Relaxed surfaces of MnCo2Ga4 (P4/mmm)

Miller indices refer to the conventional cell with roughly a = 4.0 Å, c = 5.9 Å. A slab's termination, or an adsorbate's site, needn't be the most stable one. Unless it was free, the lattice is the bulk crystal's, which may come from another functional.

A (100) slab (12 Co, 24 Ga and 6 Mn atoms), relaxed in r2SCAN with the first 14 atoms held:
42
Lattice="5.855 0 0 0 8.0814 0 0 0 24.3768" pbc="T T F"
Mn 0 0.127 11.179
Co 2.927 0.127 11.179
Ga 1.583 2.147 11.179
Ga 4.272 2.147 11.179
Mn 0 4.167 11.179
Co 2.927 4.167 11.179
Ga 1.583 6.188 11.179
Ga 4.272 6.188 11.179
Ga 1.583 0.19 13.198
Ga 4.272 0.19 13.198
Co 0 2.21 13.198
Ga 1.583 4.231 13.198
Ga 4.272 4.231 13.198
Co 0 6.251 13.198
Ga 1.611 1.982 7.084
Ga 4.244 1.982 7.084
Co 2.927 4.003 7.079
Ga 1.611 6.023 7.084
Ga 4.244 6.023 7.084
Co 2.927 8.044 7.079
Mn 0 3.957 7.154
Mn 0 7.998 7.154
Ga 1.602 0.055 9.14
Ga 4.253 0.055 9.14
Ga 1.602 4.096 9.14
Ga 4.253 4.096 9.14
Co 0 2.09 9.191
Co 0 6.131 9.191
Co 2.927 0.206 15.248
Ga 1.603 2.231 15.174
Ga 4.252 2.231 15.174
Co 2.927 4.247 15.248
Ga 1.603 6.271 15.174
Ga 4.252 6.271 15.174
Mn 0 0.191 15.263
Mn 0 4.232 15.263
Co 0 2.433 17.032
Co 0 6.473 17.032
Ga 1.574 0.418 17.362
Ga 4.281 0.418 17.362
Ga 1.574 4.459 17.362
Ga 4.281 4.459 17.362

A (112) slab (12 Co, 24 Ga and 6 Mn atoms), relaxed in r2SCAN:
42
Lattice="5.6242 0 0 0 8.2437 0 0 0 24.7519" pbc="T T F"
Ga 1.439 0.025 7.055
Ga 4.185 0.025 7.055
Mn 2.812 2.193 7.187
Co 0 2.096 7.308
Ga 1.3 4.282 7.257
Ga 4.324 4.282 7.257
Co 0 6.361 7.297
Co 2.812 4.213 9.223
Ga 1.413 6.172 9.19
Ga 4.211 6.172 9.19
Mn 0 0.074 9.321
Co 2.812 0.051 9.328
Ga 1.425 2.215 9.381
Ga 4.199 2.215 9.381
Ga 1.409 4.133 11.23
Ga 4.215 4.133 11.23
Co 0 2.162 11.34
Co 0 6.265 11.375
Mn 2.812 6.272 11.353
Ga 1.398 0.173 11.461
Ga 4.226 0.173 11.461
Ga 1.414 2.091 13.29
Ga 4.21 2.091 13.29
Co 2.812 0.101 13.411
Mn 0 4.235 13.398
Co 2.812 4.241 13.376
Ga 1.403 6.374 13.521
Ga 4.221 6.374 13.521
Ga 1.387 0.048 15.37
Ga 4.237 0.048 15.37
Co 0 2.212 15.423
Mn 2.812 2.189 15.43
Co 0 6.293 15.528
Ga 1.399 4.335 15.562
Ga 4.225 4.335 15.562
Co 2.812 0.167 17.444
Co 2.812 4.146 17.454
Ga 1.512 6.225 17.494
Ga 4.112 6.225 17.494
Mn 0 0.07 17.564
Ga 1.373 2.239 17.696
Ga 4.251 2.239 17.696

A (101) slab (16 Co, 32 Ga and 8 Mn atoms), relaxed in r2SCAN:
56
Lattice="8.0814 0 0 -3.9141 7.1128 0 0 0 27.578" pbc="T T F"
Mn 4.093 4.755 7.31
Ga 3.977 2.279 7.826
Ga -0.1 2.695 7.886
Ga -1.916 6.041 8.101
Ga 1.906 5.992 8.14
Co 7.945 0.099 8.693
Co 5.903 3.628 8.84
Co 3.913 0.147 8.866
Co 2.047 3.587 8.869
Ga 1.859 1.198 9.488
Ga 5.949 1.204 9.493
Ga -0.036 4.937 9.563
Ga 3.982 5.006 9.8
Mn -0.145 2.535 10.47
Mn 3.895 2.517 10.466
Ga 3.831 0.064 11.227
Ga 7.882 0.093 11.179
Ga 1.892 3.835 11.375
Ga 5.927 3.833 11.382
Co 1.808 1.38 12.135
Co 5.869 1.37 12.135
Co -0.131 4.933 12.109
Co 3.914 4.959 12.175
Ga 1.883 6.035 12.878
Ga -2.139 6.05 12.883
Ga -0.189 2.688 13.035
Ga 3.85 2.681 13.01
Mn 3.798 0.232 13.805
Mn 7.817 0.234 13.774
Ga -0.191 4.89 14.544
Ga 3.851 4.898 14.569
Ga 1.759 1.528 14.696
Ga 5.819 1.543 14.702
Co 3.787 2.62 15.404
Co -2.188 6.199 15.444
Co 1.832 6.209 15.444
Co -0.249 2.645 15.47
Ga 1.774 3.746 16.197
Ga 5.81 3.744 16.205
Ga 3.734 0.373 16.4
Ga 7.784 0.402 16.352
Mn -0.235 5.043 17.109
Mn 3.807 5.061 17.113
Ga 3.72 2.573 17.779
Ga -0.344 2.642 18.016
Ga -2.239 6.381 18.092
Ga 1.752 6.375 18.087
Co 7.703 0.318 18.714
Co 1.798 3.951 18.739
Co 5.654 3.992 18.71
Co 3.671 0.367 18.886
Ga 5.795 1.587 19.439
Ga 1.536 1.538 19.478
Ga -0.28 4.884 19.693
Ga 3.724 5.3 19.753
Mn 3.608 2.823 20.27

A (201) slab (24 Co, 48 Ga and 12 Mn atoms), relaxed in r2SCAN with the first 32 atoms held:
84
Lattice="8.0814 0 0 -3.9141 12.3869 0 0 0 25.734" pbc="T T F"
Ga 0.19 6.014 10.958
Ga 4.231 6.014 10.958
Ga -1.767 12.207 10.958
Ga 2.273 12.207 10.958
Co 0.253 10.936 11.396
Co 4.294 10.936 11.396
Ga 0.19 3.472 11.835
Ga 4.231 3.472 11.835
Ga -1.767 9.665 11.835
Ga 2.273 9.665 11.835
Co 2.21 1.975 12.351
Co 6.251 1.975 12.351
Mn 0.253 8.169 12.351
Mn 4.294 8.169 12.351
Ga 0.19 0.479 12.867
Ga 4.231 0.479 12.867
Ga -1.767 6.672 12.867
Ga 2.273 6.672 12.867
Co 0.253 5.401 13.305
Co 4.294 5.401 13.305
Ga 2.273 4.13 13.744
Ga 6.314 4.13 13.744
Ga 0.316 10.323 13.744
Ga 4.357 10.323 13.744
Mn 0.253 2.634 14.26
Mn 4.294 2.634 14.26
Co -1.704 8.827 14.26
Co 2.337 8.827 14.26
Ga 2.273 1.137 14.776
Ga 6.314 1.137 14.776
Ga 0.316 7.331 14.776
Ga 4.357 7.331 14.776
Ga -1.841 11.085 7.414
Ga 2.2 11.085 7.414
Co 0.154 9.618 7.6
Co 4.194 9.618 7.6
Ga 0.083 1.86 7.938
Ga 4.124 1.86 7.938
Ga -1.872 8.407 7.965
Ga 2.168 8.407 7.965
Mn 0.102 6.851 8.514
Mn 4.143 6.851 8.514
Co 2.096 0.765 8.753
Co 6.136 0.765 8.753
Ga 0.19 11.649 8.925
Ga 4.231 11.649 8.925
Ga 2.15 5.311 8.979
Ga 6.191 5.311 8.979
Co 0.127 4.081 9.431
Co 4.168 4.081 9.431
Ga 2.146 2.873 9.912
Ga 6.187 2.873 9.912
Ga 0.204 9.048 9.91
Ga 4.244 9.048 9.91
Mn 0.12 1.333 10.474
Mn 4.161 1.333 10.474
Co -1.807 7.522 10.472
Co 2.234 7.522 10.472
Co -3.677 12.269 15.242
Co 0.363 12.269 15.242
Ga 0.321 4.833 15.621
Ga 4.362 4.833 15.621
Ga -1.666 10.992 15.574
Ga 2.375 10.992 15.574
Mn 0.333 9.485 16.137
Mn 4.374 9.485 16.137
Co 2.325 3.262 16.191
Co 6.366 3.262 16.191
Ga -1.651 7.924 16.628
Ga 2.39 7.924 16.628
Ga 0.313 1.729 16.815
Ga 4.354 1.729 16.815
Co 0.391 6.744 17.182
Co 4.431 6.744 17.182
Ga -1.622 5.507 17.617
Ga 2.419 5.507 17.617
Ga -3.559 11.585 17.648
Ga 0.481 11.585 17.648
Co -1.52 10.036 17.817
Co 2.521 10.036 17.817
Mn 0.431 3.965 17.968
Mn 4.472 3.965 17.968
Ga 0.446 8.777 18.627
Ga 4.487 8.777 18.627

A (111) slab (16 Co, 32 Ga and 8 Mn atoms), relaxed in r2SCAN:
56
Lattice="5.6242 0 0 0 13.0691 0 0 0 24.6794" pbc="T T F"
Co 2.812 1.321 7.184
Ga 1.484 12.484 7.868
Ga 4.141 12.484 7.868
Ga 1.253 5.94 7.965
Ga 4.371 5.94 7.965
Mn 2.812 3.931 8.366
Mn 0 10.526 8.47
Co 0 3.947 8.585
Co 2.812 10.468 8.58
Ga 1.349 8.452 8.867
Ga 4.275 8.452 8.867
Ga 1.391 1.912 8.989
Ga 4.233 1.912 8.989
Co 2.812 6.655 9.611
Co 0 0.078 9.717
Ga 1.459 4.732 10.479
Ga 4.165 4.732 10.479
Ga 1.38 11.288 10.501
Ga 4.245 11.288 10.501
Mn 0 2.672 11.048
Mn 2.812 9.203 11.031
Co 2.812 2.663 11.086
Co 0 9.208 11.096
Ga 1.413 0.61 11.609
Ga 4.211 0.61 11.609
Ga 1.396 7.143 11.564
Ga 4.228 7.143 11.564
Co 0 5.292 12.327
Co 2.812 11.829 12.352
Ga 1.399 3.44 13.071
Ga 4.225 3.44 13.071
Ga 1.416 9.977 13.114
Ga 4.208 9.977 13.114
Co 0 1.388 13.593
Mn 2.812 1.378 13.631
Mn 0 7.918 13.647
Co 2.812 7.912 13.582
Ga 1.433 5.832 14.178
Ga 4.192 5.832 14.178
Ga 1.353 12.388 14.2
Ga 4.271 12.388 14.2
Co 2.812 3.972 14.962
Co 0 10.465 15.068
Ga 1.421 2.138 15.691
Ga 4.203 2.138 15.691
Ga 1.463 8.667 15.812
Ga 4.161 8.667 15.812
Co 2.812 0.103 16.094
Co 0 6.652 16.099
Mn 2.812 6.593 16.209
Mn 0 0.119 16.314
Ga 1.559 11.179 16.714
Ga 4.065 11.179 16.714
Ga 1.328 4.636 16.811
Ga 4.296 4.636 16.811
Co 0 2.73 17.495

A (102) slab (20 Co, 40 Ga and 10 Mn atoms), relaxed in r2SCAN:
70
Lattice="8.0814 0 0 0.2531 9.9763 0 0 0 26.3243" pbc="T T F"
Ga 0.102 0.955 7.057
Ga 8.165 6.18 7.307
Mn 0.116 3.502 7.356
Co 8.118 8.591 7.356
Ga 2.151 9.133 8.283
Ga 6.059 9.07 8.319
Co 6.127 1.62 8.48
Co 1.906 1.772 8.513
Ga 2.193 4.332 8.549
Ga 5.989 4.212 8.564
Ga 4.079 7.548 9.352
Mn 3.86 0.201 9.543
Ga 4.053 2.725 9.523
Ga 8.142 7.573 9.535
Mn 7.908 0.172 9.637
Co 8.106 5.144 9.573
Co 4.092 5.191 9.658
Ga 8.029 2.728 9.788
Ga 6.1 5.956 10.644
Ga 2.04 5.943 10.654
Co 2.101 8.472 10.794
Co 6.114 8.472 10.828
Ga 5.892 1.044 10.941
Ga 1.888 1.054 10.939
Ga 3.976 4.291 11.842
Ga 8.008 4.308 11.864
Co 3.899 1.904 11.983
Co 7.933 1.879 12.009
Mn 4.066 6.875 11.977
Mn 8.106 6.854 11.996
Ga 4.107 9.439 12.062
Ga 8.157 9.427 12.076
Ga 1.881 2.674 13.051
Ga 5.913 2.668 13.058
Co 1.957 5.236 13.16
Co 5.998 5.24 13.164
Ga 2.042 7.808 13.266
Ga 6.074 7.801 13.273
Ga 7.878 1.049 14.249
Ga 3.848 1.036 14.262
Mn 3.888 3.601 14.347
Mn 7.93 3.621 14.329
Co 4.056 8.572 14.342
Co 8.103 8.596 14.316
Ga 3.978 6.185 14.483
Ga 8.028 6.167 14.461
Ga 2.063 9.431 15.383
Ga 6.066 9.422 15.387
Co 1.841 2.004 15.497
Co 5.853 2.003 15.531
Ga 1.855 4.519 15.681
Ga 5.915 4.532 15.671
Ga 8.008 7.748 16.537
Mn 7.875 0.327 16.688
Co 3.863 5.284 16.666
Mn 3.841 0.299 16.782
Ga 7.894 2.902 16.79
Co 7.93 5.331 16.752
Ga 3.902 7.751 16.801
Ga 3.874 2.927 16.972
Ga 5.762 6.143 17.776
Ga 1.966 6.263 17.761
Co 6.049 8.704 17.814
Co 1.829 8.855 17.844
Ga 5.803 1.343 18.041
Ga 1.895 1.406 18.007
Co 7.916 1.885 18.97
Ga 7.87 4.295 19.018
Mn 7.84 6.973 18.969
Ga 7.856 9.519 19.267

A (312) slab (20 Co, 40 Ga and 10 Mn atoms), relaxed in r2SCAN:
70
Lattice="8.1187 0 0 -0.3263 9.9741 0 0 0 24.9956" pbc="T T F"
Ga 3.791 2.614 7.231
Co 4.065 4.943 7.246
Ga 0.153 7.775 7.186
Mn 3.872 9.943 7.274
Ga 0.888 3.174 7.395
Ga 3.967 7.418 7.4
Co -0.094 5.295 7.586
Ga 2.051 0.933 8.166
Mn 6.186 3.328 8.158
Ga 6.391 0.77 8.342
Ga 2.124 5.886 8.298
Co 6.066 8.343 8.256
Ga 5.913 5.947 8.421
Co 2.025 8.523 8.48
Co 0.181 1.82 9.4
Mn 0.033 6.757 9.547
Ga -0.173 9.337 9.491
Co 4.234 1.762 9.606
Ga 4.09 4.299 9.556
Ga 4.152 9.198 9.677
Ga 0.047 4.21 9.812
Ga 2.104 2.666 10.636
Ga 6.014 7.683 10.62
Mn 2.283 0.115 10.748
Ga 6.305 2.55 10.715
Co 2.11 5.094 10.706
Ga 2.15 7.522 10.765
Co 6.144 5.172 10.878
Ga 0.15 1.072 11.797
Ga 4.019 6.028 11.842
Co 0.004 8.452 11.921
Ga 4.381 0.87 12.003
Mn 4.2 3.436 11.977
Ga 0.219 5.919 11.98
Co 4.069 8.424 11.958
Co 6.325 1.823 13.038
Ga 2.056 4.328 13.017
Mn 6.194 6.811 13.019
Ga 6.013 9.377 12.994
Co 2.271 1.795 13.075
Ga 6.374 4.219 13.155
Ga 2.125 9.174 13.2
Co 4.249 5.075 14.119
Mn 0.318 0.157 14.248
Ga 0.125 2.725 14.232
Co 0.165 5.153 14.29
Ga 4.089 7.697 14.282
Ga 4.38 2.565 14.377
Ga 0.17 7.581 14.36
Ga 2.228 6.037 15.184
Ga 6.241 1.048 15.32
Mn 2.241 3.49 15.45
Ga 6.303 5.949 15.441
Co 6.159 8.485 15.39
Ga 2.448 0.909 15.505
Co 2.094 8.426 15.597
Co 0.25 1.724 16.516
Ga 4.48 4.3 16.576
Co 4.328 1.904 16.74
Ga 0.15 4.361 16.699
Ga 4.002 9.477 16.655
Mn 4.207 6.918 16.839
Ga 0.224 9.314 16.831
Co 2.368 4.952 17.411
Ga 6.426 2.829 17.597
Ga 1.385 7.073 17.602
Mn 6.522 0.304 17.722
Ga 2.122 2.472 17.81
Co 6.329 5.304 17.751
Ga 6.602 7.633 17.766
